Relaxed point defects in CaNaGeTeSe2 (C2/m)

Each is one defect in a periodic cell, named by the atoms that it adds and removes. Nearby atoms may have rearranged, and its site needn't be the most stable one. Unless it was free, the lattice is the bulk crystal's, which may come from another functional.

Se in place of one Na atom (Ca8Ge8Na7Se17Te8, charge +3), loosely relaxed in r2SCAN+rVV10:
48
Lattice="5.7415 -6.083 -7.4903 5.7415 6.083 -7.4903 8.6362 -6.083 7.9786" pbc="T T T"
Ge 11.568 -0.053 -13.774
Na 10.411 -2.649 -11.177
Te 11.686 0.177 -9.656
Se 8.343 2.015 -9.457
Se 8.181 -2.047 -9.218
Se 11.814 -4.042 -9.078
Ge 9.266 -0.059 -8.585
Ca 5.736 -2.039 -7.46
Ca 9.42 -4.002 -7.387
Ca 16.507 -3.964 -7.115
Ca 13.026 -2.182 -7.129
Ge 9.413 0.053 -6.158
Ge 12.938 -6.125 -6.052
Se 6.901 4.032 -5.658
Se 10.522 -1.967 -5.587
Se 10.512 2.058 -5.595
Se 14.122 -4.173 -5.372
Se 6.763 -4.071 -5.435
Te 6.966 0.029 -5.365
Te 10.503 -6.093 -5.208
Te 17.785 -5.905 -4.729
Se 4.664 -3.979 -3.683
Na 8.319 2.452 -3.574
Na 8.371 -2.346 -3.548
Na 11.857 -8.539 -3.44
Na 11.862 -3.667 -3.441
Na 15.343 -2.344 -3.337
Te 2.371 0.044 -2.018
Te 9.646 0.029 -1.807
Te 13.211 -6.094 -1.667
Se 6.027 -2 -1.674
Se 9.589 -8.078 -1.459
Se 9.594 -4.169 -1.514
Se 13.198 -10.114 -1.296
Se 13.198 -1.973 -1.296
Ge 7.195 0.016 -1.017
Ge 10.773 -6.122 -0.835
Ca 3.605 -2.028 0.079
Ca 7.208 -3.968 0.23
Ca 10.683 -2.17 0.238
Ca 14.274 -4.007 0.52
Ge 10.772 -6.066 1.621
Se 8.382 -1.996 2.062
Se 11.883 -4.033 2.195
Se 11.951 -8.076 2.277
Te 8.319 -6.067 2.405
Na 9.64 -3.635 4.17
Ge 8.563 -6.032 6.761

Se in place of one Na atom (Ca8Ge8Na7Se17Te8, charge -1), loosely relaxed in r2SCAN+rVV10:
48
Lattice="5.7415 -6.083 -7.4903 5.7415 6.083 -7.4903 8.6362 -6.083 7.9786" pbc="T T T"
Ge 11.52 -0.054 -13.731
Na 10.352 -2.376 -11.135
Te 11.745 -0.023 -9.446
Se 11.838 -4.088 -9.134
Se 8.109 -1.995 -9.126
Se 8.11 1.93 -9.089
Ge 9.325 -0.018 -8.566
Ca 9.387 -4.045 -7.477
Ca 5.728 1.983 -7.425
Ca 16.481 -4.161 -7.259
Ca 12.913 -2.087 -7.258
Ca 5.715 -2.192 -7.08
Ge 9.472 0.014 -6.154
Ge 12.997 -6.12 -6.072
Se 7.142 -4.308 -5.678
Se 10.584 2.052 -5.56
Se 6.845 3.984 -5.626
Se 10.519 -2.057 -5.548
Se 14.122 -4.118 -5.436
Te 10.558 -6.097 -5.261
Te 7.073 -0.016 -5.261
Te 17.697 -6.043 -4.979
Se 4.514 -1.929 -4.153
Na 8.119 -2.564 -3.636
Na 8.314 2.442 -3.599
Na 11.907 -3.636 -3.464
Na 11.911 -8.549 -3.427
Na 15.621 -2.636 -3.217
Te 2.344 -0.058 -2.093
Te 9.616 -0.102 -1.862
Se 9.641 -4.05 -1.569
Se 6 -2.003 -1.644
Se 9.606 -8.105 -1.489
Te 13.192 -6.184 -1.548
Se 13.236 -2.059 -1.331
Se 13.258 -10.129 -1.242
Ge 7.173 -0.037 -1.009
Ge 10.705 -6.07 -0.897
Ca 7.183 -4.012 0.142
Ca 3.541 -2.104 0.099
Ca 10.823 -2.104 0.365
Ge 10.626 -5.966 1.519
Se 11.593 -8.128 2.009
Se 8.368 -2.051 2.035
Se 11.904 -4.121 2.243
Te 8.229 -6.035 2.391
Na 9.695 -3.63 4.24
Ge 8.593 -6.111 6.811

Se in place of one Na atom (Ca8Ge8Na7Se17Te8, charge -3), loosely relaxed in r2SCAN+rVV10:
48
Lattice="5.7415 -6.083 -7.4903 5.7415 6.083 -7.4903 8.6362 -6.083 7.9786" pbc="T T T"
Ge 11.564 -0.038 -13.813
Na 10.41 -2.473 -11.171
Te 11.714 -0.073 -9.335
Se 8.148 -2.044 -9.197
Se 11.921 -4.005 -9.094
Se 7.883 1.807 -8.923
Ge 9.266 -0.046 -8.54
Ca 9.5 -4.067 -7.55
Ca 5.789 -2.117 -7.352
Ca 12.956 -2.048 -7.177
Ca 16.59 -3.841 -6.97
Ge 13.112 -5.937 -6.083
Ge 9.391 -0.032 -6.127
Se 7.193 -4.261 -5.92
Se 6.932 4.044 -5.661
Se 10.483 2.045 -5.596
Se 10.456 -2.078 -5.521
Te 10.591 -6.09 -5.322
Se 14.18 -3.909 -5.231
Te 6.968 -0.028 -5.232
Te 17.751 -6.153 -5.043
Se 4.638 -3.582 -3.695
Na 7.974 -2.643 -3.72
Na 8.336 2.443 -3.525
Na 11.856 -8.444 -3.443
Na 11.858 -3.631 -3.447
Na 15.769 -2.668 -3.153
Te 2.373 -0.021 -2.143
Se 5.771 -2.058 -1.997
Se 9.537 -3.901 -1.657
Te 9.755 0.178 -1.709
Te 13.125 -6.078 -1.569
Se 9.616 -8.052 -1.458
Se 13.266 -2.078 -1.362
Se 13.233 -10.121 -1.291
Ge 7.201 -0.091 -1.015
Ge 10.604 -5.93 -0.82
Ca 3.545 -2.121 -0.024
Ca 7.122 -3.841 0.077
Ca 10.759 -2.037 0.286
Ca 14.212 -4.063 0.674
Ge 10.771 -6.151 1.6
Se 8.358 -1.973 2.059
Se 11.789 -3.991 2.208
Te 8.226 -5.914 2.305
Se 12.17 -8.101 2.567
Na 9.63 -3.641 4.129
Ge 8.588 -6.114 6.731

Se in place of one Na atom (Ca8Ge8Na7Se17Te8, charge +2, atomic moments summing to 0.6 μB), loosely relaxed in r2SCAN+rVV10:
48
Lattice="5.7415 -6.083 -7.4903 5.7415 6.083 -7.4903 8.6362 -6.083 7.9786" pbc="T T T"
Ge 11.586 -0.049 -13.784
Na 10.426 -2.627 -11.151
Te 11.828 -0.109 -9.424
Se 8.433 1.947 -9.446
Se 8.172 -2.059 -9.172
Se 11.778 -4.074 -9.054
Ge 9.382 -0.128 -8.557
Ca 9.385 -4.014 -7.329
Ca 12.982 -2.138 -7.151
Ca 16.496 -3.914 -7.1
Ge 9.392 0.037 -6.135
Ge 12.955 -6.107 -6.043
Se 6.914 4.017 -5.695
Se 10.493 2.048 -5.563
Se 6.77 -4.072 -5.489
Se 10.493 -1.98 -5.522
Se 14.116 -4.135 -5.37
Te 6.935 0.035 -5.366
Te 10.514 -6.114 -5.199
Te 17.812 -5.922 -4.707
Se 4.578 -4.004 -3.714
Na 8.282 -2.341 -3.557
Na 11.866 -8.535 -3.451
Na 11.856 -3.65 -3.464
Na 8.277 2.478 -3.547
Na 15.443 -2.328 -3.354
Te 2.378 0.033 -2
Te 9.624 0.064 -1.801
Te 13.195 -6.084 -1.692
Se 6.03 -2.014 -1.662
Se 9.561 -4.122 -1.577
Se 9.604 -8.07 -1.471
Se 13.186 -10.129 -1.302
Se 13.217 -1.991 -1.342
Ge 7.169 -0.001 -0.987
Ge 10.736 -6.071 -0.888
Ca 3.637 -2.043 0.08
Ca 7.189 -3.989 0.227
Ca 10.678 -2.149 0.188
Ca 14.351 -8.123 0.514
Ca 14.275 -4.019 0.487
Ge 10.753 -6.001 1.543
Se 8.402 -1.987 2.052
Se 11.92 -7.953 2.217
Se 11.886 -3.975 2.152
Te 8.334 -6.038 2.414
Na 9.667 -3.609 4.171
Ge 8.56 -6.046 6.749

Se in place of one Na atom (Ca8Ge8Na7Se17Te8, charge -2, atomic moments summing to 0.6 μB), loosely relaxed in r2SCAN+rVV10:
48
Lattice="5.7415 -6.083 -7.4903 5.7415 6.083 -7.4903 8.6362 -6.083 7.9786" pbc="T T T"
Ge 11.538 -0.063 -13.811
Na 10.449 -2.412 -11.15
Te 11.708 0.061 -9.373
Se 8.19 -2.089 -9.18
Se 11.943 -4.015 -9.042
Se 7.857 1.722 -8.966
Ge 9.276 -0.074 -8.537
Ca 9.474 -4.11 -7.495
Ca 5.768 -2.177 -7.336
Ca 5.608 2.001 -7.306
Ca 12.906 -1.994 -7.193
Ca 16.521 -3.975 -7.111
Ge 9.367 -0.058 -6.123
Ge 13.122 -5.951 -5.922
Se 7.144 -4.289 -5.849
Se 6.947 4.038 -5.678
Se 10.466 2.017 -5.593
Se 10.442 -2.085 -5.495
Te 10.603 -6.125 -5.287
Se 14.167 -3.9 -5.244
Te 6.936 -0.052 -5.237
Te 17.719 -6.163 -5.06
Se 4.509 -3.153 -3.662
Na 7.873 -2.623 -3.671
Na 8.309 2.416 -3.58
Na 11.854 -8.53 -3.46
Na 11.846 -3.623 -3.452
Na 15.906 -2.72 -3.185
Te 2.391 -0.025 -2.151
Te 9.73 0.076 -1.798
Te 13.133 -6.094 -1.604
Se 9.543 -3.994 -1.605
Se 6.058 -1.783 -1.609
Se 9.565 -8.074 -1.493
Se 13.304 -2.111 -1.391
Se 13.237 -10.168 -1.317
Ge 10.636 -6.016 -0.926
Ge 7.328 0.042 -0.837
Ca 3.572 -2.196 -0.14
Ca 7.161 -3.858 0.196
Ca 10.809 -2.066 0.269
Ge 10.686 -6.021 1.485
Se 11.873 -7.957 2.081
Se 8.43 -1.964 2.117
Se 11.8 -4.042 2.211
Te 8.261 -5.955 2.354
Na 9.667 -3.611 4.204
Ge 8.609 -6.144 6.727

Se in place of one Ca atom (Ca7Ge8Na8Se17Te8, charge +2), relaxed in r2SCAN+rVV10:
48
Lattice="5.7415 -6.083 -7.4903 5.7415 6.083 -7.4903 8.6362 -6.083 7.9786" pbc="T T T"
Ge 11.468 0.024 -13.783
Na 10.466 -2.457 -11.225
Te 11.652 -0.068 -9.417
Se 8.153 2.046 -9.204
Se 11.759 -4.102 -9.125
Se 7.965 -1.98 -9.083
Ge 9.216 0.031 -8.578
Ca 9.336 -4.037 -7.372
Ca 12.932 -2.123 -7.253
Ca 16.529 -4.037 -7.133
Ge 9.347 -0.046 -6.172
Ge 12.972 -6.101 -6.043
Se 6.81 -3.955 -5.751
Se 6.951 4.175 -5.65
Se 10.475 -2.026 -5.557
Te 6.803 -0.18 -5.476
Se 10.417 1.959 -5.516
Se 14.105 -4.105 -5.384
Te 10.546 -6.086 -5.162
Te 17.682 -6.09 -4.947
Na 4.662 -3.645 -3.653
Na 11.841 -8.588 -3.475
Na 11.85 -3.535 -3.492
Na 8.286 -2.506 -3.542
Na 8.271 2.558 -3.527
Na 15.396 -2.462 -3.277
Te 2.439 -0.001 -2.07
Te 9.578 0.005 -1.859
Se 6.056 -2.042 -1.594
Se 9.649 -8.109 -1.456
Te 13.321 -6.256 -1.539
Se 9.705 -4.128 -1.501
Se 13.173 -1.91 -1.368
Se 13.31 -10.04 -1.268
Ge 7.151 -0.016 -0.981
Ge 10.778 -6.13 -0.843
Ca 3.636 -2.055 0.12
Ca 7.19 -4.059 0.238
Ca 10.745 -2.055 0.347
Se 14.376 -8.044 0.483
Ca 14.379 -3.9 0.482
Ge 10.906 -6.051 1.564
Se 12.155 -8.063 2.071
Se 8.326 -2.04 2.065
Se 11.967 -4.033 2.187
Te 8.469 -6.155 2.404
Na 9.717 -3.642 4.123
Ge 8.653 -6.058 6.767

Se in place of one Ca atom (Ca7Ge8Na8Se17Te8, charge -2), relaxed in r2SCAN+rVV10:
48
Lattice="5.7415 -6.083 -7.4903 5.7415 6.083 -7.4903 8.6362 -6.083 7.9786" pbc="T T T"
Ge 11.553 0.004 -13.796
Na 10.502 -2.437 -11.25
Se 8.346 -2.128 -9.446
Te 11.662 0.003 -9.295
Se 8.197 2.001 -9.259
Se 11.753 -4.104 -9.089
Ge 9.116 -0.102 -8.573
Ca 9.206 -3.968 -7.417
Ca 12.941 -2.102 -7.269
Se 5.932 -0.632 -7.217
Ca 16.65 -3.962 -7.123
Ge 12.943 -6.098 -6.062
Ge 9.366 -0.068 -6.115
Se 6.898 4.014 -5.728
Se 6.95 -4.179 -5.579
Se 10.541 -2.076 -5.556
Se 10.498 1.98 -5.57
Se 14.11 -4.125 -5.457
Te 10.485 -6.092 -5.285
Te 17.727 -6.112 -5.002
Te 7.068 -0.132 -4.943
Na 4.719 -3.673 -3.732
Na 8.282 2.57 -3.579
Na 11.85 -8.614 -3.462
Na 11.854 -3.684 -3.465
Na 8.331 -2.672 -3.523
Na 15.32 -2.469 -3.283
Te 2.378 -0.034 -2.054
Te 13.156 -6.124 -1.928
Te 9.603 0.003 -1.796
Se 6.041 -2.031 -1.593
Se 9.636 -8.115 -1.465
Se 13.229 -10.137 -1.382
Se 9.649 -4.136 -1.427
Se 13.151 -1.977 -1.382
Ge 7.156 -0.008 -0.988
Ge 10.845 -6.14 -0.848
Ca 3.581 -2.116 0.071
Ca 7.185 -4.037 0.226
Ca 14.317 -4.029 0.394
Ca 10.769 -2.093 0.364
Ge 10.896 -6.166 1.604
Se 8.322 -2.024 2.043
Se 11.893 -4.07 2.208
Te 8.386 -6.075 2.317
Se 11.744 -8.192 2.407
Na 9.646 -3.646 4.167
Ge 8.551 -6.033 6.733

Se in place of one Ca atom (Ca7Ge8Na8Se17Te8, charge -4), loosely relaxed in r2SCAN+rVV10:
48
Lattice="5.7415 -6.083 -7.4903 5.7415 6.083 -7.4903 8.6362 -6.083 7.9786" pbc="T T T"
Na 10.46 -2.331 -11.284
Se 8.278 -1.929 -9.386
Te 11.732 0.038 -9.315
Se 8.207 2.037 -9.231
Se 11.632 -4.056 -9.064
Ge 9.274 0.011 -8.572
Ca 5.738 1.84 -7.484
Ca 12.911 -2.138 -7.281
Ca 8.741 -3.806 -7.197
Ca 17.159 -3.701 -7.137
Se 5.776 -3.315 -7.005
Ge 5.841 -5.638 -6.294
Ge 13.028 -6.03 -6.08
Ge 9.322 0.066 -6.132
Se 6.761 3.978 -5.891
Se 10.476 -1.963 -5.554
Se 10.488 2.105 -5.589
Se 14.217 -4.038 -5.49
Te 10.557 -5.981 -5.302
Te 6.955 0.006 -5.199
Te 17.735 -5.988 -4.976
Se 7.609 -4.995 -4.734
Na 4.965 -3.513 -3.957
Na 8.135 2.602 -3.676
Na 8.284 -2.321 -3.563
Na 11.851 -8.426 -3.497
Na 11.932 -3.727 -3.494
Na 15.422 -2.418 -3.315
Te 2.357 0.087 -2.023
Te 9.618 0.196 -1.779
Te 13.162 -6.2 -1.716
Se 5.999 -1.965 -1.598
Se 9.655 -8.08 -1.453
Se 9.63 -3.989 -1.485
Se 13.277 -2.274 -1.352
Ge 7.151 0.081 -1.018
Ge 10.756 -6.03 -0.874
Ge 14.23 -0.116 -0.746
Ca 3.487 -1.993 0.101
Ca 7.179 -3.932 0.196
Ca 10.854 -1.939 0.296
Ge 10.729 -5.971 1.565
Se 8.425 -1.988 2.006
Se 11.851 -3.958 2.161
Te 8.258 -6.036 2.268
Se 11.821 -7.811 2.428
Na 9.554 -3.618 4.305
Se 7.077 -4.707 5.528

Se in place of one Ca atom (Ca7Ge8Na8Se17Te8, charge -1, atomic moments summing to 0.6 μB), relaxed in r2SCAN+rVV10:
48
Lattice="5.7415 -6.083 -7.4903 5.7415 6.083 -7.4903 8.6362 -6.083 7.9786" pbc="T T T"
Ge 11.54 -0.015 -13.784
Na 10.447 -2.463 -11.239
Se 8.24 -2.016 -9.332
Te 11.721 -0.014 -9.347
Se 8.225 2.035 -9.254
Se 11.738 -4.105 -9.09
Ge 9.235 -0.012 -8.591
Ca 9.21 -3.98 -7.39
Se 6.054 -0.822 -7.447
Ca 12.928 -2.12 -7.246
Ca 16.643 -3.976 -7.119
Ge 9.375 -0.027 -6.136
Ge 12.955 -6.096 -6.046
Se 6.879 3.992 -5.719
Se 6.942 -4.196 -5.578
Se 10.499 -2.043 -5.55
Se 10.473 2.002 -5.54
Se 14.116 -4.121 -5.429
Te 10.509 -6.071 -5.232
Te 6.993 -0.183 -5.057
Te 17.718 -6.121 -4.977
Na 4.714 -3.651 -3.753
Na 8.25 2.564 -3.568
Na 11.857 -3.596 -3.452
Na 8.295 -2.686 -3.522
Na 11.855 -8.648 -3.442
Na 15.388 -2.431 -3.312
Te 2.388 -0.012 -2.047
Te 13.103 -6.119 -1.884
Te 9.583 0.001 -1.814
Se 6.025 -2.026 -1.589
Se 9.603 -8.132 -1.464
Se 13.231 -10.163 -1.377
Se 9.628 -4.121 -1.436
Se 13.202 -2.019 -1.354
Ge 7.145 -0.014 -0.978
Ge 10.755 -6.142 -0.839
Ca 3.58 -2.069 0.102
Ca 7.176 -4.021 0.24
Ca 14.381 -4.077 0.396
Ca 10.788 -2.095 0.362
Ge 10.843 -6.158 1.603
Se 8.335 -2.024 2.059
Se 11.943 -4.114 2.173
Se 11.833 -8.137 2.331
Te 8.359 -6.077 2.35
Na 9.671 -3.668 4.173
Ge 8.561 -6.052 6.746

Se in place of one Ca atom (Ca7Ge8Na8Se17Te8, charge -3, atomic moments summing to 0.6 μB), loosely relaxed in r2SCAN+rVV10:
48
Lattice="5.7415 -6.083 -7.4903 5.7415 6.083 -7.4903 8.6362 -6.083 7.9786" pbc="T T T"
Ge 11.558 -0.004 -13.811
Na 10.534 -2.458 -11.248
Se 8.339 -2.089 -9.524
Te 11.785 -0.013 -9.39
Se 8.193 1.982 -9.286
Se 11.778 -4.104 -9.07
Ge 9.187 -0.114 -8.521
Ca 9.178 -3.91 -7.457
Ca 12.915 -2.086 -7.264
Ca 16.658 -3.958 -7.127
Se 6.115 -0.751 -7.091
Ge 12.94 -6.094 -6.034
Ge 9.205 -0.032 -5.965
Se 6.869 3.977 -5.777
Se 6.93 -4.173 -5.598
Se 10.521 -2.094 -5.569
Se 10.546 2.045 -5.552
Se 14.123 -4.109 -5.464
Te 10.457 -6.07 -5.317
Te 17.735 -6.114 -5.021
Te 6.668 -0.071 -4.715
Na 4.717 -3.691 -3.709
Na 8.306 -2.61 -3.563
Na 8.321 2.548 -3.62
Na 11.853 -8.568 -3.477
Na 11.82 -3.642 -3.502
Na 15.354 -2.479 -3.283
Te 2.393 -0.033 -2.069
Te 13.11 -6.048 -2.013
Te 9.613 0.005 -1.778
Se 9.64 -8.115 -1.462
Se 6.049 -2.055 -1.549
Se 13.24 -10.139 -1.391
Se 9.632 -4.109 -1.426
Se 13.182 -2.013 -1.364
Ge 7.162 -0.024 -0.957
Ge 10.843 -6.12 -0.882
Ca 3.579 -2.141 0.069
Ca 7.174 -4.056 0.247
Ca 14.344 -4.155 0.364
Ca 10.787 -2.098 0.359
Ge 10.899 -6.174 1.573
Se 8.357 -2.016 2.049
Se 11.92 -4.091 2.178
Te 8.399 -6.088 2.336
Se 11.771 -8.189 2.378
Na 9.67 -3.655 4.172
Ge 8.566 -6.043 6.721

Se in place of one Ca atom (Ca7Ge8Na8Se17Te8, charge -5, atomic moments summing to 0.6 μB), loosely relaxed in r2SCAN+rVV10:
48
Lattice="5.7415 -6.083 -7.4903 5.7415 6.083 -7.4903 8.6362 -6.083 7.9786" pbc="T T T"
Na 10.479 -2.267 -11.308
Se 8.297 -1.933 -9.4
Te 11.735 0.053 -9.327
Se 8.206 2.044 -9.223
Se 11.636 -4.061 -9.078
Ge 9.275 0.015 -8.582
Ca 5.753 1.868 -7.465
Ca 12.921 -2.14 -7.308
Ca 8.696 -3.801 -7.183
Ca 17.254 -3.719 -7.209
Se 5.779 -3.314 -7.139
Ge 5.868 -5.604 -6.239
Ge 12.996 -6.034 -6.068
Ge 9.32 0.048 -6.143
Se 6.838 3.885 -5.801
Se 10.506 -1.96 -5.58
Se 10.499 2.083 -5.604
Se 14.181 -4.037 -5.499
Te 10.518 -5.942 -5.278
Te 6.953 -0.074 -5.21
Te 17.644 -5.939 -4.962
Se 7.677 -4.828 -4.62
Na 5.006 -3.478 -4.008
Na 8.155 2.494 -3.66
Na 11.831 -8.386 -3.533
Na 11.922 -3.739 -3.495
Na 8.366 -2.271 -3.496
Na 15.386 -2.414 -3.287
Te 2.305 0.083 -1.993
Te 9.618 0.196 -1.768
Te 13.199 -6.237 -1.698
Se 5.981 -1.97 -1.586
Se 9.67 -8.072 -1.454
Se 9.662 -3.991 -1.435
Se 13.233 -2.32 -1.392
Ge 7.139 0.073 -1.006
Ge 10.794 -6.036 -0.863
Ge 14.097 -0.069 -0.732
Ca 3.463 -1.987 0.125
Ca 7.185 -3.938 0.19
Ca 10.89 -1.924 0.331
Ge 10.763 -5.996 1.572
Se 8.413 -1.996 1.995
Te 8.284 -6.043 2.237
Se 11.867 -3.974 2.19
Se 11.789 -7.872 2.445
Na 9.529 -3.621 4.324
Se 6.979 -4.724 5.332

Se in place of one Ge atom (Ca8Ge7Na8Se17Te8, charge -2), relaxed in r2SCAN+rVV10:
48
Lattice="5.7415 -6.083 -7.4903 5.7415 6.083 -7.4903 8.6362 -6.083 7.9786" pbc="T T T"
Se 10.808 0.711 -13.572
Na 10.532 -2.138 -11.446
Te 11.739 0 -9.432
Se 8.212 -2.033 -9.2
Se 8.238 2.014 -9.217
Se 11.794 -4.089 -9.133
Ge 9.293 -0.015 -8.577
Ca 5.823 -2.256 -7.352
Ca 9.442 -3.965 -7.34
Ca 12.98 -2.089 -7.322
Ca 5.854 2.124 -7.346
Ca 16.647 -4.128 -6.984
Ge 9.385 -0.023 -6.143
Ge 12.962 -6.073 -5.988
Se 7.036 3.969 -5.657
Se 7.31 -3.914 -5.593
Se 10.649 -1.948 -5.532
Se 10.584 1.934 -5.518
Se 14.035 -4.017 -5.396
Te 6.948 -0.05 -5.303
Te 10.531 -6.064 -5.17
Te 17.026 -6.379 -4.916
Na 4.919 -3.575 -3.687
Na 8.236 2.435 -3.672
Na 11.821 -8.5 -3.452
Na 8.36 -2.325 -3.541
Na 11.868 -3.669 -3.388
Na 15.441 -2.417 -3.222
Te 2.246 0.016 -1.791
Te 9.619 -0.006 -1.752
Te 13.261 -6.101 -1.592
Se 9.601 -4.221 -1.492
Se 6.025 -1.977 -1.539
Se 13.195 -10.118 -1.431
Se 9.711 -8.204 -1.422
Se 13.198 -1.98 -1.174
Ge 7.171 0.021 -0.929
Ge 10.808 -6.179 -0.816
Ca 7.154 -4.054 0.206
Ca 10.693 -2.233 0.341
Ca 3.541 -2.096 0.262
Ge 10.85 -6.143 1.61
Se 8.237 -2.091 2.075
Se 11.945 -4.15 2.236
Se 11.947 -8.133 2.301
Te 8.386 -6.123 2.372
Na 9.753 -3.645 4.185
Ge 8.431 -5.988 7.037

Se in place of one Ge atom (Ca8Ge7Na8Se17Te8, charge -4), relaxed in r2SCAN+rVV10:
48
Lattice="5.7415 -6.083 -7.4903 5.7415 6.083 -7.4903 8.6362 -6.083 7.9786" pbc="T T T"
Se 10.125 0.759 -13.059
Na 10.453 -1.884 -11.653
Te 11.801 0.006 -9.445
Se 8.286 -2.061 -9.259
Se 8.284 2 -9.319
Se 11.864 -4.052 -9.195
Ge 9.33 -0.027 -8.65
Ca 5.816 2.135 -7.582
Ca 5.792 -2.227 -7.513
Ca 9.391 -4.05 -7.43
Ca 12.983 -2.088 -7.355
Ca 16.751 -4.247 -6.985
Ge 9.389 -0.026 -6.218
Ge 12.905 -6.06 -6.031
Se 6.986 4.062 -5.884
Se 7.136 -4.016 -5.792
Se 10.62 -1.976 -5.599
Se 10.551 1.961 -5.588
Se 13.955 -3.99 -5.431
Te 6.94 -0.007 -5.416
Te 10.474 -6.09 -5.227
Te 16.479 -6.509 -4.771
Na 8.198 2.558 -3.803
Na 4.895 -3.328 -3.721
Na 8.342 -2.457 -3.736
Na 11.924 -8.73 -3.299
Na 11.949 -3.562 -3.301
Na 15.391 -2.207 -3.156
Te 2.618 -0.03 -2.044
Te 9.651 -0.015 -1.813
Te 13.256 -6.124 -1.727
Se 6.169 -2.013 -1.588
Se 9.709 -8.218 -1.453
Se 9.599 -4.206 -1.537
Se 13.275 -10.213 -1.298
Se 13.202 -1.958 -1.228
Ge 7.217 0.049 -0.981
Ge 10.818 -6.178 -0.904
Ge 0.244 0.002 -0.293
Ca 3.591 -2.065 0.075
Ca 7.184 -4.06 0.171
Ca 10.815 -2.21 0.275
Ge 10.874 -6.119 1.519
Se 8.13 -2.111 2.048
Se 12.029 -4.163 2.145
Se 11.907 -8.116 2.205
Te 8.399 -6.085 2.295
Na 9.734 -3.856 4.308

Se in place of one Ge atom (Ca8Ge7Na8Se17Te8, charge -1, atomic moments summing to 0.6 μB), relaxed in r2SCAN+rVV10:
48
Lattice="5.7415 -6.083 -7.4903 5.7415 6.083 -7.4903 8.6362 -6.083 7.9786" pbc="T T T"
Se 11.151 0.296 -13.448
Na 10.486 -2.381 -11.298
Te 11.737 -0.002 -9.447
Se 8.212 -2.017 -9.214
Se 8.217 2.019 -9.219
Se 11.8 -4.075 -9.115
Ge 9.297 0 -8.588
Ca 5.836 -2.106 -7.388
Ca 5.802 2.088 -7.414
Ca 9.433 -3.963 -7.347
Ca 12.956 -2.068 -7.293
Ca 16.508 -4.054 -7.039
Ge 9.389 0 -6.153
Ge 12.953 -6.088 -5.999
Se 7.011 3.933 -5.66
Se 7.242 -3.862 -5.631
Se 10.608 -1.945 -5.527
Se 10.563 1.972 -5.524
Se 14.024 -4.034 -5.386
Te 6.953 0.018 -5.291
Te 10.526 -6.074 -5.175
Te 17.183 -6.267 -4.948
Na 4.82 -3.628 -3.718
Na 8.284 2.454 -3.611
Na 8.323 -2.327 -3.539
Na 11.85 -8.548 -3.418
Na 11.848 -3.645 -3.403
Na 15.444 -2.421 -3.251
Te 2.277 0.014 -1.832
Te 9.608 -0.002 -1.766
Te 13.24 -6.094 -1.627
Se 6.018 -1.98 -1.574
Se 9.611 -4.172 -1.492
Se 9.671 -8.142 -1.447
Se 13.198 -10.135 -1.252
Se 13.205 -1.974 -1.197
Ge 7.161 0.011 -0.942
Ge 10.792 -6.137 -0.823
Ca 7.161 -4.037 0.201
Ca 3.572 -2.088 0.209
Ca 10.7 -2.182 0.35
Ge 10.845 -6.127 1.605
Se 8.263 -2.079 2.08
Se 11.93 -4.118 2.233
Se 11.951 -8.13 2.268
Te 8.386 -6.104 2.385
Na 9.708 -3.646 4.206
Ge 8.491 -6.038 7.042

Se in place of one Ge atom (Ca8Ge7Na8Se17Te8, charge -3, atomic moments summing to 0.6 μB), loosely relaxed in r2SCAN+rVV10:
48
Lattice="5.7415 -6.083 -7.4903 5.7415 6.083 -7.4903 8.6362 -6.083 7.9786" pbc="T T T"
Se 10.178 0.718 -13.167
Na 10.456 -1.912 -11.623
Te 11.804 0.007 -9.457
Se 8.283 -2.041 -9.26
Se 8.286 2 -9.319
Se 11.846 -4.066 -9.206
Ge 9.341 -0.02 -8.644
Ca 5.819 2.103 -7.561
Ca 5.807 -2.183 -7.502
Ca 9.422 -4.015 -7.419
Ca 12.985 -2.094 -7.361
Ca 16.721 -4.223 -6.994
Ge 9.399 -0.02 -6.209
Ge 12.91 -6.062 -6.034
Se 6.947 4.125 -5.942
Se 7.135 -4.025 -5.832
Se 10.624 -1.969 -5.588
Se 10.551 1.969 -5.577
Se 13.961 -3.993 -5.426
Te 6.955 0.01 -5.391
Te 10.484 -6.091 -5.227
Te 16.541 -6.517 -4.816
Na 8.185 2.605 -3.81
Na 4.911 -3.398 -3.736
Na 8.33 -2.474 -3.736
Na 11.942 -8.756 -3.294
Na 11.954 -3.532 -3.295
Na 15.384 -2.238 -3.174
Te 2.484 -0.021 -1.948
Te 9.642 -0.015 -1.818
Te 13.249 -6.12 -1.726
Se 9.599 -4.217 -1.556
Se 6.137 -2.004 -1.604
Se 9.721 -8.233 -1.459
Se 13.33 -10.244 -1.246
Se 13.242 -1.915 -1.15
Ge 7.209 0.042 -0.985
Ge 10.81 -6.186 -0.903
Ca 3.613 -2.082 0.092
Ca 7.178 -4.055 0.167
Ca 10.775 -2.236 0.255
Ge 10.862 -6.126 1.523
Se 8.146 -2.106 2.05
Se 11.92 -8.11 2.22
Se 12.006 -4.167 2.157
Te 8.391 -6.092 2.303
Na 9.744 -3.818 4.276
Ge 8.851 -6.089 7.687
